Relaxed crystal structures

ZnNiSnO4 (Imma), relaxed in r2SCAN+U:
{"group": "Imma", "cell": {"a": 5.98, "b": 6.229, "c": 8.556}, "sites": [["Zn", "4e", 0, 0.25, 0.6385], ["Ni", "4c", 0.25, 0.25, 0.25], ["Sn", "4a", 0, 0, 0], ["O", "8h", 0, 0.0183, 0.2373], ["O", "8i", 0.2336, 0.25, 0.0042]]}

Na2NiSnO4 (P2/c), relaxed in r2SCAN+U:
{"group": "P2/c", "cell": {"a": 5.651, "b": 6.214, "c": 5.382, "beta": 108.35}, "sites": [["Ni", "2e", 0, 0.1201, 0.25], ["Sn", "2e", 0, 0.635, 0.25], ["Na", "2f", 0.5, 0.3637, 0.25], ["Na", "2f", 0.5, 0.8874, 0.25], ["O", "4g", 0.2076, 0.1283, 0.9822], ["O", "4g", 0.207, 0.6168, 0.9873]]}

NiSnSi2O6 (C2/c), relaxed in r2SCAN+U:
{"group": "C2/c", "cell": {"a": 9.947, "b": 9.094, "c": 5.346, "beta": 105.87}, "sites": [["Ni", "4e", 0, 0.903, 0.25], ["Sn", "4e", 0, 0.2805, 0.25], ["Si", "8f", 0.2827, 0.0902, 0.2239], ["O", "8f", 0.1104, 0.0864, 0.1414], ["O", "8f", 0.3567, 0.2467, 0.3043], ["O", "8f", 0.3311, 0.0171, 0.9823]]}

K14Ni8Sn9O32 (P1), relaxed in r2SCAN+U:
{"group": "P1", "cell": {"a": 9.51, "b": 12.666, "c": 10.988, "alpha": 89.87, "beta": 67.44, "gamma": 48.42}, "sites": [["Sn", "1a", 0.379, 0.366, 0.169], ["Ni", "1a", -0.0021, 0.0517, 0.1358], ["Ni", "1a", -0.0181, 0.5613, 0.1389], ["Ni", "1a", 0.0052, 0.0484, 0.6344], ["Ni", "1a", -0.0073, 0.5536, 0.6473], ["Ni", "1a", -0.0202, 0.439, 0.3963], ["Ni", "1a", -0.0019, 0.9335, 0.387], ["Ni", "1a", 0.0056, 0.4277, 0.8871], ["Ni", "1a", 0.0014, 0.9322, 0.886], ["Sn", "1a", -0.0009, 0.3067, 0.1346], ["Sn", "1a", 0.0004, 0.8102, 0.1349], ["Sn", "1a", 0.0073, 0.305, 0.6355], ["Sn", "1a", -0.0007, 0.8086, 0.6382], ["Sn", "1a", 0.0021, 0.174, 0.386], ["Sn", "1a", -0.028, 0.693, 0.3991], ["Sn", "1a", -0.0011, 0.1739, 0.8882], ["Sn", "1a", 0.005, 0.6711, 0.8861], ["K", "1a", 0.509, 0.428, 0.3677], ["K", "1a", 0.4926, 0.9267, 0.3857], ["K", "1a", 0.5159, 0.4237, 0.8899], ["K", "1a", 0.4978, 0.9222, 0.8913], ["K", "1a", 0.5109, 0.0514, 0.1326], ["K", "1a", 0.4943, 0.0622, 0.6407], ["K", "1a", 0.5015, 0.5561, 0.6358], ["K", "1a", 0.5116, 0.1803, 0.3813], ["K", "1a", 0.491, 0.6785, 0.3762], ["K", "1a", 0.516, 0.1755, 0.8815], ["K", "1a", 0.5056, 0.6711, 0.8981], ["K", "1a", 0.4989, 0.7837, 0.1368], ["K", "1a", 0.5026, 0.3022, 0.6364], ["K", "1a", 0.4892, 0.802, 0.642], ["O", "1a", 0.184, 0.4662, 0.3897], ["O", "1a", 0.1778, 0.967, 0.408], ["O", "1a", 0.1826, 0.4659, 0.9111], ["O", "1a", 0.1808, 0.9646, 0.9093], ["O", "1a", 0.1763, 0.3463, 0.1653], ["O", "1a", 0.1709, 0.8402, 0.1636], ["O", "1a", 0.1839, 0.3381, 0.6552], ["O", "1a", 0.1841, 0.8325, 0.655], ["O", "1a", 0.1774, 0.2142, 0.4113], ["O", "1a", 0.1613, 0.7164, 0.4169], ["O", "1a", 0.1866, 0.2077, 0.9124], ["O", "1a", 0.1834, 0.706, 0.9124], ["O", "1a", 0.1835, 0.096, 0.1631], ["O", "1a", 0.1681, 0.5911, 0.1707], ["O", "1a", 0.1859, 0.0913, 0.6597], ["O", "1a", 0.1775, 0.5924, 0.6605], ["O", "1a", 0.8249, 0.0133, 0.1111], ["O", "1a", 0.8309, 0.511, 0.1126], ["O", "1a", 0.8208, 0.0153, 0.6144], ["O", "1a", 0.8232, 0.5161, 0.6169], ["O", "1a", 0.8206, 0.1483, 0.3644], ["O", "1a", 0.8077, 0.6519, 0.3719], ["O", "1a", 0.8355, 0.1373, 0.8539], ["O", "1a", 0.8243, 0.6427, 0.8668], ["O", "1a", 0.834, 0.2645, 0.1086], ["O", "1a", 0.8237, 0.7705, 0.1115], ["O", "1a", 0.8254, 0.2722, 0.61], ["O", "1a", 0.8146, 0.7718, 0.6177], ["O", "1a", 0.8238, 0.3897, 0.3598], ["O", "1a", 0.8121, 0.893, 0.3604], ["O", "1a", 0.8368, 0.3825, 0.8571], ["O", "1a", 0.8254, 0.885, 0.8608]]}

Na9Ni5Sn5O19 (P1), relaxed in r2SCAN+U:
{"group": "P1", "cell": {"a": 9.513, "b": 9.506, "c": 9.502, "alpha": 90.88, "beta": 91.11, "gamma": 91.07}, "sites": [["Sn", "1a", 0.014, 0.172, 0.277], ["Ni", "1a", -0.0095, -0.0037, -0.0041], ["Ni", "1a", 0.3117, 0.2148, 0.4743], ["Ni", "1a", 0.6261, 0.4255, 0.9449], ["Ni", "1a", 0.942, 0.6386, 0.4184], ["Ni", "1a", 0.2556, 0.8443, 0.8965], ["Ni", "1a", 0.5691, 0.0555, 0.3696], ["Ni", "1a", 0.8848, 0.2666, 0.8442], ["Ni", "1a", 0.202, 0.4792, 0.319], ["Ni", "1a", 0.5167, 0.6876, 0.7923], ["Ni", "1a", 0.8292, 0.893, 0.2606], ["Sn", "1a", 0.1475, 0.1079, 0.7481], ["Sn", "1a", 0.4657, 0.3191, 0.2165], ["Sn", "1a", 0.7788, 0.5288, 0.6903], ["Sn", "1a", 0.0928, 0.7395, 0.1591], ["Sn", "1a", 0.4133, 0.9511, 0.6335], ["Sn", "1a", 0.7257, 0.1554, 0.0976], ["Sn", "1a", 0.0493, 0.3759, 0.5771], ["Sn", "1a", 0.3646, 0.5845, 0.0478], ["Sn", "1a", 0.6803, 0.7946, 0.521], ["Na", "1a", 0.1726, 0.2952, 0.0261], ["Na", "1a", 0.4829, 0.5026, 0.5036], ["Na", "1a", 0.8017, 0.7182, 0.9763], ["Na", "1a", 0.1186, 0.9194, 0.4492], ["Na", "1a", 0.4389, 0.1338, 0.9216], ["Na", "1a", 0.753, 0.3489, 0.3956], ["Na", "1a", 0.0718, 0.5577, 0.8703], ["Na", "1a", 0.3868, 0.7674, 0.3426], ["Na", "1a", 0.7089, 0.9755, 0.818], ["Na", "1a", 0.3455, 0.4009, 0.7613], ["Na", "1a", 0.6591, 0.6115, 0.2334], ["Na", "1a", 0.9713, 0.8185, 0.7165], ["Na", "1a", 0.2878, 0.0256, 0.1844], ["Na", "1a", 0.5981, 0.2406, 0.6594], ["Na", "1a", 0.9098, 0.4554, 0.1293], ["Na", "1a", 0.2293, 0.662, 0.6063], ["Na", "1a", 0.5446, 0.8698, 0.0774], ["Na", "1a", 0.855, 0.0824, 0.5547], ["O", "1a", 0.2017, 0.0569, 0.9481], ["O", "1a", 0.5193, 0.2672, 0.4193], ["O", "1a", 0.8341, 0.4776, 0.892], ["O", "1a", 0.1496, 0.6891, 0.3634], ["O", "1a", 0.4639, 0.8984, 0.8363], ["O", "1a", 0.782, 0.111, 0.3068], ["O", "1a", 0.0995, 0.3211, 0.788], ["O", "1a", 0.4176, 0.5304, 0.2583], ["O", "1a", 0.7316, 0.7402, 0.7311], ["O", "1a", 0.0444, 0.948, 0.2082], ["O", "1a", 0.3585, 0.1583, 0.6893], ["O", "1a", 0.6733, 0.365, 0.1586], ["O", "1a", 0.9892, 0.5796, 0.6357], ["O", "1a", 0.3068, 0.7888, 0.1082], ["O", "1a", 0.6236, 1.001, 0.582], ["O", "1a", 0.936, 0.2139, 0.0604], ["O", "1a", 0.2521, 0.4245, 0.528], ["O", "1a", 0.5683, 0.6338, 1.0005], ["O", "1a", 0.8832, 0.846, 0.4744], ["O", "1a", 0.7784, 0.9523, 0.0524], ["O", "1a", 0.4699, 0.7447, 0.5773], ["O", "1a", 0.1553, 0.5326, 0.1047], ["O", "1a", 0.839, 0.3239, 0.6297], ["O", "1a", 0.5182, 0.111, 0.1564], ["O", "1a", 0.2033, 0.9015, 0.6839], ["O", "1a", 0.8894, 0.687, 0.2097], ["O", "1a", 0.5756, 0.4779, 0.736], ["O", "1a", 0.2628, 0.269, 0.2629], ["O", "1a", 0.9424, 0.0584, 0.7913], ["O", "1a", 0.623, 0.8455, 0.3197], ["O", "1a", 0.3093, 0.6336, 0.8453], ["O", "1a", -0.0078, 0.4286, 0.3743], ["O", "1a", 0.6779, 0.2138, 0.8969], ["O", "1a", 0.3624, 0.0042, 0.4301], ["O", "1a", 0.0473, 0.7903, 0.953], ["O", "1a", 0.7267, 0.5832, 0.48], ["O", "1a", 0.4121, 0.3726, 0.006], ["O", "1a", 0.0982, 0.1628, 0.5424]]}

K9Ni5Sn5O19 (P1), relaxed in r2SCAN+U:
{"group": "P1", "cell": {"a": 10.047, "b": 10.063, "c": 10.026, "alpha": 87.04, "beta": 87.48, "gamma": 87.35}, "sites": [["Sn", "1a", 0.88, 0.406, 0.091], ["Ni", "1a", 0.009, -0.0239, 0.0037], ["Ni", "1a", 0.3204, 0.1982, 0.4779], ["Ni", "1a", 0.6259, 0.405, 0.9443], ["Ni", "1a", 0.9539, 0.6212, 0.421], ["Ni", "1a", 0.2678, 0.8282, 0.901], ["Ni", "1a", 0.5822, 0.0403, 0.374], ["Ni", "1a", 0.892, 0.2408, 0.8411], ["Ni", "1a", 0.2084, 0.4616, 0.3247], ["Ni", "1a", 0.5279, 0.6715, 0.797], ["Ni", "1a", 0.8484, 0.8835, 0.2684], ["Sn", "1a", 0.1573, 0.0905, 0.747], ["Sn", "1a", 0.4698, 0.3021, 0.2222], ["Sn", "1a", 0.7886, 0.5128, 0.69], ["Sn", "1a", 0.1044, 0.725, 0.1664], ["Sn", "1a", 0.4238, 0.9345, 0.6368], ["Sn", "1a", 0.7376, 0.1317, 0.1071], ["Sn", "1a", 0.0595, 0.3578, 0.5814], ["Sn", "1a", 0.3766, 0.5706, 0.0549], ["Sn", "1a", 0.6913, 0.7796, 0.5263], ["K", "1a", 0.1809, 0.2781, 0.036], ["K", "1a", 0.4921, 0.4871, 0.505], ["K", "1a", 0.8178, 0.7076, 0.9832], ["K", "1a", 0.1253, 0.9082, 0.4481], ["K", "1a", 0.447, 0.1158, 0.9255], ["K", "1a", 0.7689, 0.3343, 0.3974], ["K", "1a", 0.0895, 0.5424, 0.8778], ["K", "1a", 0.3981, 0.7515, 0.348], ["K", "1a", 0.7218, 0.9585, 0.8201], ["K", "1a", 0.0356, 0.1723, 0.2941], ["K", "1a", 0.3543, 0.3823, 0.769], ["K", "1a", 0.6743, 0.602, 0.2449], ["K", "1a", 0.9836, 0.8018, 0.7212], ["K", "1a", 0.2931, 0.0114, 0.1906], ["K", "1a", 0.6077, 0.2217, 0.6607], ["K", "1a", 0.2381, 0.6467, 0.6098], ["K", "1a", 0.5546, 0.8545, 0.0817], ["K", "1a", 0.8646, 0.068, 0.5476], ["O", "1a", 0.2025, 0.032, 0.9395], ["O", "1a", 0.5221, 0.2441, 0.4116], ["O", "1a", 0.8321, 0.4461, 0.8908], ["O", "1a", 0.1525, 0.6629, 0.3612], ["O", "1a", 0.4664, 0.8738, 0.8305], ["O", "1a", 0.7801, 0.0869, 0.3027], ["O", "1a", 0.0994, 0.2923, 0.7813], ["O", "1a", 0.4263, 0.5035, 0.2531], ["O", "1a", 0.7343, 0.7114, 0.7282], ["O", "1a", 0.051, 0.9242, 0.2021], ["O", "1a", 0.3581, 0.1322, 0.683], ["O", "1a", 0.6838, 0.3422, 0.1465], ["O", "1a", 0.9886, 0.551, 0.6371], ["O", "1a", 0.3121, 0.765, 0.1038], ["O", "1a", 0.6251, 0.9749, 0.5789], ["O", "1a", 0.9273, 0.2088, 0.0508], ["O", "1a", 0.2533, 0.3983, 0.5267], ["O", "1a", 0.5713, 0.6055, 0.9955], ["O", "1a", 0.8849, 0.8196, 0.4754], ["O", "1a", 0.8039, 0.9457, 0.0646], ["O", "1a", 0.4907, 0.7377, 0.5913], ["O", "1a", 0.1814, 0.5287, 0.1204], ["O", "1a", 0.8554, 0.3166, 0.6449], ["O", "1a", 0.5368, 0.1087, 0.1692], ["O", "1a", 0.2232, 0.895, 0.6949], ["O", "1a", 0.9114, 0.6881, 0.2281], ["O", "1a", 0.5971, 0.4686, 0.7483], ["O", "1a", 0.2784, 0.2611, 0.2785], ["O", "1a", 0.9631, 0.0492, 0.8028], ["O", "1a", 0.6438, 0.8403, 0.3349], ["O", "1a", 0.3319, 0.626, 0.8598], ["O", "1a", 0.0134, 0.4178, 0.3914], ["O", "1a", 0.6944, 0.201, 0.9127], ["O", "1a", 0.3829, -0.003, 0.4434], ["O", "1a", 0.0703, 0.7816, 0.967], ["O", "1a", 0.7444, 0.5766, 0.4937], ["O", "1a", 0.4316, 0.3642, 0.0218], ["O", "1a", 0.1136, 0.1553, 0.5482]]}

K18Ni10Sn11O40 (P1), relaxed in r2SCAN+U:
{"group": "P1", "cell": {"a": 9.55, "b": 13.816, "c": 12.687, "alpha": 96.47, "beta": 131.73, "gamma": 107.96}, "sites": [["Sn", "1a", 0.38, 0.265, 0.406], ["Ni", "1a", -0.0204, 0.0909, 0.0637], ["Ni", "1a", -0.0001, 0.2994, 0.4836], ["Ni", "1a", 0.003, 0.4975, 0.8795], ["Ni", "1a", 0.0033, 0.6964, 0.2801], ["Ni", "1a", 0.0067, 0.8978, 0.6826], ["Ni", "1a", 0.0046, 0.9018, 0.9286], ["Ni", "1a", -0.0186, 0.095, 0.3193], ["Ni", "1a", 0.0021, 0.3034, 0.7274], ["Ni", "1a", 0.0012, 0.5024, 0.1269], ["Ni", "1a", 0.0077, 0.7031, 0.5313], ["Sn", "1a", 0.0013, 0.3045, 0.974], ["Sn", "1a", 0.0057, 0.5056, 0.3803], ["Sn", "1a", 0.008, 0.7043, 0.7789], ["Sn", "1a", -0.0013, 0.8998, 0.1746], ["Sn", "1a", 0.005, 0.1037, 0.5783], ["Sn", "1a", 0.0056, 0.6961, 0.0315], ["Sn", "1a", 0.004, 0.8961, 0.4315], ["Sn", "1a", 0.0036, 0.0958, 0.8313], ["Sn", "1a", -0.0252, 0.2949, 0.2164], ["Sn", "1a", 0.0018, 0.4966, 0.6323], ["K", "1a", 0.5131, 0.3102, 0.2414], ["K", "1a", 0.5149, 0.4992, 0.621], ["K", "1a", 0.5017, 0.6941, 0.033], ["K", "1a", 0.5048, 0.8926, 0.431], ["K", "1a", 0.4943, 0.0952, 0.8241], ["K", "1a", 0.5031, 0.6999, 0.7755], ["K", "1a", 0.503, 0.9011, 0.1792], ["K", "1a", 0.5119, 0.1057, 0.5804], ["K", "1a", 0.4965, 0.3054, 0.9759], ["K", "1a", 0.5078, 0.5039, 0.1432], ["K", "1a", 0.5019, 0.6888, 0.5189], ["K", "1a", 0.497, 0.9007, 0.9238], ["K", "1a", 0.5152, 0.1062, 0.3335], ["K", "1a", 0.5128, 0.3083, 0.7299], ["K", "1a", 0.5027, 0.498, 0.8801], ["K", "1a", 0.5055, 0.6834, 0.2886], ["K", "1a", 0.5003, 0.8929, 0.6759], ["K", "1a", 0.4922, 0.0959, 0.0785], ["O", "1a", 0.186, 0.2778, 0.4263], ["O", "1a", 0.1848, 0.4812, 0.8408], ["O", "1a", 0.1807, 0.6815, 0.2388], ["O", "1a", 0.1867, 0.8839, 0.6397], ["O", "1a", 0.1778, 0.0832, 0.0401], ["O", "1a", 0.1743, 0.4759, 0.0893], ["O", "1a", 0.189, 0.68, 0.4915], ["O", "1a", 0.1865, 0.8803, 0.8947], ["O", "1a", 0.1743, 0.0845, 0.287], ["O", "1a", 0.1837, 0.2782, 0.6893], ["O", "1a", 0.1653, 0.4719, 0.335], ["O", "1a", 0.1911, 0.6798, 0.7486], ["O", "1a", 0.1838, 0.8811, 0.1474], ["O", "1a", 0.1777, 0.0784, 0.539], ["O", "1a", 0.1822, 0.2772, 0.9466], ["O", "1a", 0.1686, 0.2765, 0.1908], ["O", "1a", 0.1827, 0.4822, 0.5891], ["O", "1a", 0.1885, 0.6875, 0.9964], ["O", "1a", 0.184, 0.8895, 0.3899], ["O", "1a", 0.1837, 0.0861, 0.7918], ["O", "1a", 0.838, 0.7223, 0.5759], ["O", "1a", 0.8225, 0.9169, 0.9701], ["O", "1a", 0.8254, 0.1191, 0.3699], ["O", "1a", 0.8259, 0.3173, 0.7687], ["O", "1a", 0.8214, 0.5173, 0.17], ["O", "1a", 0.8229, 0.522, 0.9167], ["O", "1a", 0.829, 0.7223, 0.3193], ["O", "1a", 0.8262, 0.9209, 0.7191], ["O", "1a", 0.8091, 0.1196, 0.1119], ["O", "1a", 0.8325, 0.3219, 0.5198], ["O", "1a", 0.8399, 0.5265, 0.6752], ["O", "1a", 0.8246, 0.7212, 0.0642], ["O", "1a", 0.8265, 0.9221, 0.4648], ["O", "1a", 0.8221, 0.1216, 0.8636], ["O", "1a", 0.8167, 0.319, 0.2642], ["O", "1a", 0.8306, 0.7173, 0.8214], ["O", "1a", 0.824, 0.9153, 0.2161], ["O", "1a", 0.8259, 0.1139, 0.6182], ["O", "1a", 0.8139, 0.3111, 0.0092], ["O", "1a", 0.8366, 0.5195, 0.4248]]}
